Relaxed structures from a DFT study of these cases:
- an O vacancy with added 2 F near the interface of amorphous Al2O3 on amorphous In3GaZn2O8
- an O vacancy near the interface of amorphous Al2O3 on amorphous In3GaZn2O8

They can include metastable forms and reference structures, such as a clean host or a free molecule. Learned potentials proposed many of the starting structures, and made any amorphous part.

A periodic cell (Al52F2Ga10In30O157Zn20), relaxed in r2SCAN:
271
Lattice="11 0 0 0 11 0 0 0 26.1985" pbc="T T T"
O 0.323 10.106 0.193
In 8.301 3.581 0.251
O 7.543 9.547 0.327
In 2.554 3.712 0.576
O 5.492 7.183 0.626
Zn 3.596 0.371 0.795
Zn 6.897 0.3 0.855
O 9.394 5.181 0.959
Ga 5.743 5.287 0.981
O 5.975 3.22 1.108
In 3.455 7.449 1.104
O 1.277 7.778 1.078
In 9.394 9.255 1.158
O 3.856 5.206 1.392
In 0.23 5.983 1.507
Zn -0.001 2.515 1.575
O 9.127 2.315 1.664
O 3.248 9.692 1.732
O 3.298 2.065 1.915
Zn 1.324 9.8 1.96
O 1.064 3.995 2.301
O 9.487 7.56 2.351
O 5.806 0.166 2.462
O 0.835 0.858 2.546
Zn 8.502 5.765 2.588
O 8.841 10.636 2.627
O 6.584 5.667 2.683
In 5.345 2.2 2.776
O 3.909 7.271 3.161
Zn 4.069 5.192 3.38
Ga 2.325 1.584 3.462
Zn 8.838 2.799 3.489
Ga 10.332 0.177 3.553
O 0.584 6.551 3.622
O 0.234 9.502 3.623
In 4.27 9.485 3.564
O 7.154 2.015 3.944
O 9.444 4.569 3.978
Ga 10.191 7.774 4.1
O 4.708 3.573 4.205
O 6.155 8.939 4.155
In 7.241 10.741 4.165
O 3.475 0.368 4.288
In 0.635 4.434 4.341
Zn 2.323 7.142 4.341
In 6.422 6.896 4.514
O 10.04 1.612 4.609
O 2.638 5.304 4.829
O 1.778 2.603 4.897
O 8.543 7.19 4.981
O 2.956 8.743 5.231
Zn 1.192 9.526 5.365
In 6.309 2.912 5.634
O 8.857 10.224 5.563
O 6.851 5.03 5.654
O 10.852 8.135 5.881
Zn 4.281 0.525 6.039
O 6.314 0.506 5.973
In 8.95 5.045 6.031
In 3.156 3.923 6.2
O 5.172 6.97 6.24
O 0.09 4.876 6.313
In 9.168 1.104 6.469
Zn 1.197 1.611 6.531
O 4.513 2.396 6.609
O 8.129 2.995 6.746
In 8.877 8.457 6.829
O 1.199 10.681 6.86
Zn 0.379 6.606 7.062
In 3.906 8.283 7.128
Zn 5.874 5.527 7.3
O 10.634 1.994 7.533
O 9.353 6.474 7.634
O 4.289 10.331 7.615
O 2.129 2.873 7.735
O 1.79 7.783 7.863
O 7.168 8.77 7.986
In 6.424 10.787 7.994
O 4.186 4.748 8.061
Ga 0.945 9.496 8.213
O 8.357 0.576 8.361
In 3.996 2.569 8.705
In 7.783 2.8 8.85
O 10.185 9.188 8.789
O 5.95 1.739 8.904
O 6.838 4.854 8.894
In 0.388 3.05 9.105
Zn 8.651 5.624 9.233
O 4.376 8.055 9.24
O 9.451 3.876 9.692
Zn 2.296 7.514 9.807
O 1.814 9.677 9.841
In 6.576 8.195 9.924
In 3.949 10.133 9.874
O 3.253 1.106 10.011
In 4.845 5.217 10.041
In 9.285 0.078 10.137
O 6.071 10.239 10.185
Ga 10.174 8.068 10.334
O 10.848 1.373 10.393
O 1.862 3.752 10.381
O 8.518 7.219 10.4
O 0.544 6.914 10.602
Zn 1.487 0.456 10.675
O 4.648 3.265 10.716
Zn 5.971 1.636 10.914
O 7.966 1.67 10.854
O 3.219 6.318 11.047
O 6.032 6.51 11.144
O 9.868 9.531 11.511
Ga 3.014 2.751 11.563
In 9.255 2.936 11.838
In 1.447 5.316 11.835
O 3.73 9.54 12.006
Zn 7.893 6.374 12.124
O 2.102 1.303 12.329
In 4.497 7.486 12.29
O 10.871 3.99 12.397
O 7.948 4.512 12.556
O 5.311 1.24 12.678
O 6.254 8.588 12.658
O 2.906 4.081 12.847
Zn 5.521 10.357 12.788
O 10.015 1.402 13.308
Ga 9.919 8.97 13.289
O 8.701 7.567 13.476
Ga 0.835 1.438 13.613
In 2.457 9.463 13.644
O 0.622 8.377 13.722
O 0.912 5.661 13.999
O 3.411 7.521 14.001
Al 10.962 4.216 14.124
Ga 5.883 2.059 14.198
O 5.681 3.904 14.226
Al 7.538 4.213 14.251
Zn 3.854 4.51 14.354
O 7.694 2.41 14.464
In 7.126 8.495 14.571
O 1.31 10.944 14.581
O 6.343 10.444 14.666
O 0.918 2.881 14.751
O 9.407 9.919 14.817
O 9.43 4.508 14.947
Al 0.746 7.083 14.935
In 9.132 1.077 15.217
O 7.272 5.701 15.329
O 3.052 9.375 15.717
O 10.199 7.239 15.842
O 5.232 1.565 15.917
O 4.045 5.754 15.905
Al 8.97 5.943 15.92
Al 3.637 7.627 15.851
O 5.616 7.67 15.939
O 1.913 6.874 16.212
Al 6.134 0.054 16.282
O 2.988 3.515 16.305
Al 9.756 8.944 16.297
Al 1.806 10.51 16.275
Al 5.771 5.836 16.384
Al 1.209 2.64 16.512
O 8.071 8.465 16.618
O 10.371 2.062 16.712
Al 2.366 5.186 16.699
O 7.813 0.393 16.796
O 2.024 1.129 16.893
O 0.27 9.702 16.95
Al 4.526 2.855 16.955
O 0.625 4.31 17.077
O 5.733 4.162 17.22
O 5.488 9.84 17.39
Al 9.768 3.563 17.456
O 8.876 5.132 17.49
Al 6.532 8.266 17.488
O 8.03 2.864 17.872
O 3.845 7.75 17.855
O 6.618 6.392 17.963
Al 7.264 4.447 18.119
O 2.574 10.241 18.219
Al 7.901 1.203 18.364
O 4.185 1.996 18.442
Al 4.082 9.402 18.351
O 2.538 5.309 18.453
Al 2.514 1.116 18.719
Al 0.82 9.611 18.688
O 1.41 2.571 18.826
Al 2.709 6.968 18.951
Al 1.109 4.373 19.104
O 6.459 0.576 19.194
O 1.316 7.99 19.182
O 6.814 8.539 19.246
O 10.17 3.498 19.254
O 10.153 9.098 19.32
O 9.315 0.88 19.393
O 0.04 5.738 19.542
O 0.782 0.213 19.573
Al 10.872 1.855 19.563
Al 7.207 6.808 19.694
Al 5.039 1.511 19.948
O 7.505 4.739 19.88
O 8.92 6.815 20.025
Al 10.657 7.441 19.95
Al 9.422 5.049 20.055
O 4.514 9.364 20.138
Al 6.365 9.973 20.316
Al 9.468 10.357 20.303
O 3.334 0.859 20.41
O 3.44 6.791 20.541
O 5.872 2.823 20.91
O 1.856 4.298 20.889
O 5.924 6.38 20.865
O 7.962 10.192 21.102
O 0.423 1.92 21.302
Al 6.09 4.624 21.303
Al 4.827 7.753 21.311
O 5.539 0.355 21.416
Al 0.945 0.207 21.468
Al 3.777 10.451 21.516
Al 2.947 5.495 21.616
O 2.048 9.833 21.57
O 0.126 7.447 21.677
O 9.752 4.703 21.783
O 10.403 10.432 21.775
O 6.146 8.801 21.948
Al 1.389 3.102 22.102
Al 6.433 1.701 22.238
O 4.343 4.561 22.186
Al 1.71 8.17 22.408
Al 0.174 5.785 22.589
O 3.639 8.325 22.584
O 8.149 2.082 22.676
Al 7.562 9.485 22.668
O 7.06 4.551 22.82
O 1.95 6.348 22.777
Al 8.682 3.814 22.881
F 8.02 6.758 22.945
O 2.773 2.378 22.984
O 0.729 4.104 23.323
O 3.941 10.885 23.35
O 0.982 0.435 23.477
Al 4.146 3.381 23.485
Al 10.484 10.046 23.48
O 9.006 8.976 23.561
O 7.027 10.967 23.64
O 5.549 2.297 23.667
Al 2.626 0.866 23.914
O 5.191 6.527 23.939
O 0.769 8.831 23.891
Al 6.752 5.842 24.119
O 10.328 6.038 24.131
Al 8.316 1.17 24.23
Al 4.222 7.91 24.194
Al 9.148 7.322 24.269
Al 5.381 10.785 24.387
O 9.298 3.614 24.532
O 9.804 0.341 24.617
Al 10.972 4.27 24.901
O 5.432 9.09 24.854
O 7.673 7.059 25.231
O 4.018 3.405 25.258
O 2.88 8.074 25.331
Al 0.466 0.774 25.373
O 6.592 4.638 25.513
O 2.291 0.731 25.605
O 7.432 1.789 25.623
Al 5.678 2.607 25.572
Al 1.13 8.508 25.605
F 10.165 7.941 25.735
O 0.391 2.521 25.826
O 5.16 0.772 25.851
Al 6.566 8.218 25.931
O 1.141 5.07 26.001

A periodic cell (Al52F2Ga10In30O157Zn20), relaxed in r2SCAN:
271
Lattice="11 0 0 0 11 0 0 0 26.1985" pbc="T T T"
O 5.214 6.987 0.077
O 0.443 10.125 0.113
In 8.242 3.583 0.273
In 2.501 3.663 0.597
Zn 3.557 0.335 0.752
Zn 6.875 0.324 0.772
Ga 5.604 5.248 0.931
O 9.216 5.243 0.954
O 1.191 7.717 1.038
O 5.923 3.229 1.085
In 3.353 7.407 1.098
In 8.965 9.051 1.343
O 3.75 5.175 1.432
F 7.141 7.832 1.41
In 0.124 5.94 1.506
Zn 10.951 2.396 1.61
O 9.071 2.298 1.663
O 3.183 9.679 1.72
O 3.257 2.03 1.91
Zn 1.226 9.781 1.926
O 0.967 3.942 2.285
O 5.81 0.13 2.399
O 9.549 7.43 2.43
O 0.794 0.805 2.59
Zn 8.358 5.744 2.627
In 5.319 2.154 2.748
O 6.401 5.623 2.669
O 8.78 10.589 2.685
O 3.948 7.29 3.109
Zn 4.158 5.162 3.392
Ga 2.303 1.546 3.47
Zn 8.822 2.783 3.494
In 4.252 9.487 3.526
Ga 10.289 0.094 3.62
O 0.633 6.507 3.634
O 0.217 9.447 3.64
O 7.127 1.993 3.926
O 9.403 4.568 3.971
O 4.697 3.498 4.2
Ga 10.236 7.705 4.152
O 6.116 8.967 4.214
In 7.208 10.755 4.197
O 3.505 0.37 4.278
In 0.639 4.415 4.331
Zn 2.375 7.108 4.325
In 6.399 6.924 4.535
O 10.008 1.589 4.601
O 2.685 5.274 4.802
O 1.763 2.581 4.898
O 8.528 7.191 4.999
O 2.964 8.722 5.213
Zn 1.204 9.492 5.368
In 6.295 2.902 5.621
O 6.831 5.029 5.631
O 8.876 10.227 5.564
O 10.859 8.112 5.911
Zn 4.281 0.524 6.045
O 6.326 0.529 6
In 8.936 5.038 6.032
In 3.146 3.908 6.204
O 5.151 6.955 6.246
O 0.088 4.872 6.293
In 9.158 1.111 6.48
Zn 1.192 1.601 6.545
O 4.506 2.39 6.624
O 8.115 3.003 6.741
In 8.882 8.459 6.845
O 1.2 10.67 6.849
Zn 0.382 6.584 7.088
In 3.903 8.286 7.129
Zn 5.866 5.511 7.296
O 10.627 2.005 7.534
O 9.353 6.459 7.636
O 4.291 10.329 7.609
O 2.12 2.872 7.741
O 1.795 7.78 7.865
O 7.167 8.773 7.986
In 6.423 10.792 8.014
O 4.178 4.747 8.063
Ga 0.943 9.493 8.213
O 8.357 0.583 8.373
In 3.991 2.575 8.714
O 10.182 9.182 8.777
O 5.95 1.748 8.914
In 7.78 2.808 8.853
O 6.834 4.86 8.891
In 0.386 3.053 9.117
Zn 8.647 5.626 9.242
O 4.382 8.059 9.238
O 9.448 3.879 9.696
Zn 2.293 7.528 9.812
O 1.812 9.678 9.841
In 6.575 8.199 9.93
In 3.95 10.132 9.876
O 3.257 1.099 10
In 4.835 5.232 10.04
In 9.281 0.094 10.154
O 6.074 10.243 10.186
Ga 10.17 8.076 10.332
O 10.858 1.372 10.39
O 1.865 3.766 10.384
O 8.516 7.226 10.397
O 0.537 6.918 10.59
Zn 1.499 0.466 10.68
O 4.643 3.278 10.717
Zn 5.968 1.658 10.921
O 7.966 1.684 10.866
O 3.218 6.336 11.047
O 6.03 6.513 11.147
O 9.869 9.54 11.504
Ga 3.017 2.782 11.581
In 1.446 5.336 11.837
In 9.249 2.95 11.859
O 3.737 9.551 12.003
Zn 7.895 6.393 12.13
O 2.112 1.327 12.328
In 4.503 7.493 12.299
O 10.874 4 12.397
O 7.955 4.534 12.565
O 6.263 8.601 12.645
O 5.301 1.26 12.677
Zn 5.526 10.375 12.777
O 2.919 4.117 12.853
O 10.035 1.421 13.309
Ga 9.933 8.988 13.287
O 8.711 7.587 13.47
Ga 0.855 1.464 13.623
O 0.638 8.403 13.712
In 2.472 9.487 13.65
O 0.903 5.695 13.975
O 3.417 7.539 14.004
Al 10.97 4.242 14.123
Ga 5.888 2.081 14.192
O 5.683 3.925 14.229
Al 7.539 4.231 14.258
O 7.704 2.427 14.441
Zn 3.846 4.519 14.387
In 7.14 8.525 14.56
O 6.363 10.479 14.64
O 1.334 10.971 14.586
O 0.949 2.92 14.745
O 9.419 9.941 14.808
Al 0.763 7.108 14.928
O 9.446 4.522 14.966
In 9.15 1.103 15.215
O 7.285 5.714 15.334
O 3.077 9.401 15.714
O 10.215 7.262 15.83
O 5.244 1.592 15.914
O 4.058 5.785 15.923
Al 8.982 5.974 15.921
Al 3.649 7.651 15.858
O 5.631 7.687 15.923
O 1.928 6.903 16.202
Al 6.153 0.083 16.26
O 3.008 3.56 16.319
Al 9.773 8.965 16.289
Al 1.832 10.541 16.286
Al 5.784 5.859 16.387
Al 1.236 2.682 16.509
O 8.085 8.473 16.598
O 10.399 2.099 16.694
Al 2.394 5.239 16.742
O 7.832 0.412 16.775
O 2.046 1.172 16.884
O 0.287 9.716 16.936
Al 4.537 2.874 16.966
O 0.659 4.351 17.084
O 5.742 4.184 17.225
O 5.507 9.863 17.342
Al 9.779 3.595 17.433
O 8.893 5.17 17.494
Al 6.537 8.297 17.464
O 8.049 2.89 17.815
O 3.879 7.778 17.873
O 6.634 6.413 17.962
Al 7.282 4.467 18.104
O 2.572 10.269 18.175
Al 7.901 1.237 18.338
Al 4.097 9.455 18.315
O 4.182 2.022 18.453
O 2.563 5.368 18.502
Al 2.512 1.147 18.724
Al 0.849 9.612 18.672
O 1.415 2.606 18.827
Al 1.106 4.412 19.087
Al 2.808 7.015 19.054
O 6.455 0.634 19.157
O 10.17 3.514 19.23
O 1.37 8.008 19.206
O 6.842 8.584 19.209
O 9.32 0.888 19.349
O 10.17 9.095 19.287
O 0.791 0.233 19.531
Al 10.868 1.872 19.533
O 0.012 5.767 19.479
Al 7.21 6.878 19.676
O 7.538 4.705 19.865
Al 10.681 7.454 19.938
Al 5.034 1.53 19.958
Al 9.422 5.065 20.028
O 4.523 9.553 20.038
O 8.91 6.839 20.08
Al 9.448 10.357 20.249
Al 6.316 9.993 20.258
O 3.291 0.921 20.441
O 3.503 6.811 20.675
O 5.897 2.845 20.926
O 1.8 4.335 20.904
O 5.992 6.361 20.863
O 7.93 10.235 21.046
O 0.391 1.914 21.284
Al 6.171 4.621 21.255
Al 0.954 0.206 21.41
O 5.546 0.39 21.397
O 2.038 9.824 21.538
Al 3.773 10.44 21.467
O 0.183 7.435 21.644
O 9.786 4.708 21.747
Al 2.919 5.481 21.653
O 10.399 10.437 21.712
Al 4.928 7.495 21.772
O 6.144 8.8 21.948
Al 1.329 3.112 22.081
Al 6.44 1.7 22.248
O 4.342 4.554 22.19
Al 1.727 8.17 22.42
Al 0.15 5.808 22.602
Al 7.527 9.579 22.62
O 8.131 2.19 22.69
O 3.593 8.402 22.689
O 7.177 4.806 22.794
O 1.938 6.326 22.845
Al 8.726 3.906 22.911
O 2.717 2.396 22.959
O 0.669 4.085 23.343
O 3.962 10.93 23.307
O 8.967 8.941 23.414
Al 10.465 10.045 23.411
O 0.99 0.384 23.451
Al 4.092 3.368 23.461
O 5.155 6.678 23.496
O 7.004 0.058 23.58
O 5.54 2.368 23.647
Al 2.623 0.868 23.858
O 0.672 8.777 23.891
O 10.12 6.105 23.995
Al 6.532 5.808 24.137
Al 8.335 1.234 24.221
Al 4.191 7.942 24.306
Al 9.181 7.462 24.356
Al 5.371 10.805 24.371
O 9.797 0.335 24.54
O 9.29 3.581 24.569
O 7.519 7.136 24.829
Al 10.998 4.01 24.948
O 5.394 9.132 24.894
O 3.963 3.447 25.238
Al 0.489 0.693 25.333
O 2.817 8.117 25.355
Al 5.632 2.629 25.535
O 6.465 4.62 25.453
O 2.325 0.823 25.552
O 7.4 1.838 25.593
Al 1.105 8.569 25.611
O 5.13 0.808 25.821
O 0.342 2.418 25.845
F 9.976 8.005 25.836
O 1.031 4.988 26.003
Al 6.55 8.223 25.963
O 7.607 9.727 26.156

A periodic cell (Al52F2Ga10In30O157Zn20), relaxed in HSE06:
271
Lattice="11 0 0 0 11 0 0 0 26.1985" pbc="T T T"
In 8.236 3.602 0.245
O 7.405 9.591 0.376
O 5.448 7.179 0.532
In 2.583 3.811 0.597
O 1.236 7.637 0.722
O 10.845 10.501 0.717
Zn 3.449 0.399 0.784
Zn 6.736 0.302 0.891
O 6.012 3.228 1.048
O 9.369 5.191 0.96
Ga 5.753 5.334 0.957
In 3.412 7.428 1.066
In 9.214 9.304 1.264
O 3.898 5.207 1.408
In 0.128 6.096 1.525
Zn 1.195 9.472 1.63
O 9.091 2.397 1.678
Zn 10.946 2.715 1.693
O 3.146 9.647 1.65
O 3.275 2.117 1.889
O 1.083 4.214 2.215
O 9.46 7.571 2.38
O 5.667 0.212 2.494
O 0.797 1.147 2.589
Zn 8.489 5.749 2.635
In 5.333 2.263 2.746
O 6.566 5.736 2.661
O 8.722 10.658 2.763
O 3.841 7.314 3.104
Ga 10.364 0.237 3.383
Zn 4.083 5.251 3.405
Ga 2.321 1.656 3.482
O 0.238 9.547 3.536
In 4.197 9.539 3.503
Zn 8.815 2.754 3.55
O 0.577 6.64 3.61
O 7.093 2.036 3.944
O 9.463 4.554 3.978
Ga 10.174 7.853 4.116
O 6.078 8.976 4.109
O 4.705 3.603 4.168
In 7.191 10.758 4.244
O 3.385 0.385 4.301
In 0.656 4.537 4.321
Zn 2.319 7.193 4.355
In 6.441 6.966 4.539
O 9.984 1.526 4.618
O 1.76 2.714 4.893
O 2.649 5.359 4.854
O 8.534 7.223 4.983
O 2.941 8.796 5.219
Zn 1.176 9.616 5.303
In 6.271 2.943 5.627
O 6.855 5.06 5.639
O 8.71 10.214 5.714
O 10.833 8.213 5.87
Zn 4.248 0.558 6.039
O 6.256 0.551 5.994
In 8.947 5.035 6.03
O 5.162 7.004 6.225
In 3.093 3.98 6.255
O 0.086 4.953 6.271
In 9.167 1.091 6.498
Zn 1.143 1.68 6.515
O 4.47 2.452 6.589
O 8.086 2.994 6.731
O 1.128 10.736 6.839
In 8.86 8.461 6.872
Zn 0.351 6.671 7.042
In 3.896 8.319 7.106
Zn 5.859 5.548 7.284
O 10.58 2.135 7.483
O 9.326 6.473 7.619
O 4.291 10.345 7.606
O 2.108 2.884 7.762
O 1.782 7.821 7.833
O 7.139 8.781 8
In 6.426 10.801 7.993
O 4.168 4.77 8.054
Ga 0.927 9.526 8.184
O 8.349 0.605 8.405
In 3.99 2.562 8.692
In 7.772 2.813 8.837
O 10.18 9.179 8.776
O 5.947 1.756 8.906
O 6.813 4.865 8.88
In 0.354 3.048 9.128
Zn 8.622 5.634 9.233
O 4.356 8.07 9.207
O 9.416 3.879 9.703
Zn 2.266 7.55 9.789
O 1.813 9.69 9.806
In 6.54 8.193 9.902
In 3.945 10.127 9.86
O 3.276 1.091 9.979
In 4.808 5.236 10.024
In 9.255 0.112 10.189
O 6.053 10.225 10.192
O 10.867 1.335 10.327
Ga 10.147 8.091 10.329
O 1.812 3.795 10.382
O 8.495 7.234 10.396
O 0.52 6.945 10.604
Zn 1.519 0.471 10.661
O 4.601 3.289 10.693
Zn 5.944 1.664 10.916
O 7.959 1.699 10.885
O 3.194 6.345 11.023
O 5.993 6.528 11.113
O 9.843 9.543 11.517
Ga 2.973 2.833 11.565
In 1.414 5.36 11.828
In 9.209 2.979 11.876
O 3.707 9.53 12.014
Zn 7.859 6.417 12.133
O 2.095 1.369 12.3
In 4.466 7.481 12.285
O 10.857 3.99 12.386
O 7.926 4.549 12.582
O 5.339 1.231 12.684
O 6.215 8.547 12.697
O 2.909 4.162 12.838
Zn 5.521 10.341 12.776
O 10.042 1.428 13.324
Ga 9.923 8.979 13.301
O 8.688 7.601 13.484
Ga 0.861 1.451 13.618
In 2.474 9.434 13.678
O 0.625 8.396 13.754
O 0.862 5.696 13.951
O 3.421 7.497 14.016
Al 10.965 4.224 14.108
Ga 5.899 2.044 14.206
O 5.68 3.885 14.251
Al 7.53 4.209 14.269
O 7.709 2.409 14.448
Zn 3.848 4.485 14.388
In 7.112 8.49 14.584
O 1.398 10.974 14.582
O 0.962 2.917 14.734
O 6.369 10.445 14.655
O 9.445 9.941 14.826
O 9.445 4.5 14.949
Al 0.754 7.078 14.946
In 9.144 1.084 15.216
O 7.286 5.674 15.357
O 3.064 9.343 15.735
O 5.253 1.548 15.924
Al 8.987 5.924 15.929
O 10.207 7.227 15.85
Al 3.645 7.595 15.87
O 5.63 7.639 15.95
O 4.064 5.739 15.951
O 1.928 6.828 16.207
Al 6.162 0.04 16.274
O 3.021 3.51 16.327
Al 9.775 8.94 16.29
Al 1.839 10.511 16.293
Al 5.789 5.812 16.409
Al 1.236 2.645 16.487
O 8.083 8.458 16.595
O 10.402 2.071 16.676
O 7.833 0.386 16.785
Al 2.411 5.181 16.773
O 2.022 1.139 16.916
O 0.303 9.677 16.932
Al 4.546 2.821 16.981
O 0.682 4.285 17.123
O 5.75 4.133 17.245
O 5.518 9.817 17.358
Al 9.787 3.532 17.469
O 8.905 5.1 17.491
Al 6.55 8.254 17.476
O 8.059 2.829 17.848
O 3.887 7.723 17.91
O 6.66 6.36 17.964
Al 7.297 4.409 18.107
O 2.593 10.227 18.186
Al 4.114 9.403 18.337
Al 7.913 1.175 18.362
O 4.195 1.951 18.459
O 2.578 5.303 18.535
Al 2.514 1.098 18.744
Al 0.868 9.559 18.666
O 1.44 2.563 18.905
Al 1.113 4.351 19.105
Al 2.81 6.952 19.076
O 6.475 0.568 19.197
O 1.367 7.934 19.164
O 6.86 8.519 19.219
O 10.169 3.449 19.262
O 10.186 9.032 19.265
O 9.343 0.823 19.355
O 0.804 0.184 19.523
O 0.007 5.689 19.47
Al 10.882 1.815 19.56
Al 7.23 6.81 19.668
O 7.551 4.642 19.87
Al 10.696 7.385 19.894
Al 5.038 1.441 19.964
Al 9.421 5.008 20.044
O 8.931 6.778 20.052
O 4.564 9.499 20.058
Al 6.354 9.926 20.295
Al 9.489 10.289 20.256
O 3.318 0.863 20.457
O 3.454 6.757 20.73
O 5.973 6.265 20.813
O 5.873 2.773 20.917
O 1.74 4.34 20.999
O 7.971 10.206 21.058
Al 6.148 4.535 21.246
O 0.384 1.85 21.296
Al 0.971 0.115 21.398
O 2.079 9.714 21.4
O 5.566 0.325 21.457
Al 3.782 10.382 21.482
O 0.278 7.299 21.584
Al 2.909 5.436 21.741
Al 5.002 7.454 21.717
O 10.446 10.271 21.702
O 9.752 4.684 21.797
O 6.235 8.733 21.913
Al 1.309 3.036 22.125
Al 6.442 1.679 22.246
O 4.299 4.478 22.242
Al 1.783 8.155 22.319
Al 0.156 5.732 22.553
O 3.668 8.373 22.621
Al 7.627 9.496 22.618
O 8.155 2.048 22.754
O 7.052 4.495 22.789
Al 8.68 3.788 22.897
O 1.961 6.305 22.997
F 8.294 6.536 23.025
O 2.655 2.337 23.079
O 1.026 0.231 23.238
O 0.634 4.064 23.342
O 3.883 10.893 23.344
O 5.357 6.678 23.448
Al 4.089 3.265 23.491
O 9.07 8.983 23.491
Al 10.666 9.961 23.453
O 5.52 2.222 23.676
O 7.025 10.882 23.677
Al 2.486 0.756 23.925
O 0.902 8.631 23.883
Al 6.814 5.854 24.026
O 10.61 6.339 24.2
Al 4.273 7.849 24.178
Al 8.316 1.043 24.252
Al 9.172 7.42 24.341
Al 5.324 10.795 24.352
O 9.895 0.342 24.58
O 9.275 3.825 24.564
Al 1.269 7.042 24.913
O 5.304 9.105 24.893
Al 0.001 4.121 24.962
O 7.563 7.174 25.098
O 3.03 7.314 25.214
O 3.997 3.376 25.264
O 6.558 4.742 25.467
O 2.056 0.599 25.605
O 7.428 1.77 25.598
Al 5.645 2.551 25.557
Al 0.261 0.769 25.742
O 5.077 0.762 25.844
O 1.174 5.195 25.828
F 9.864 8.088 25.827
O 0.345 2.583 25.91
Al 6.505 8.274 25.924
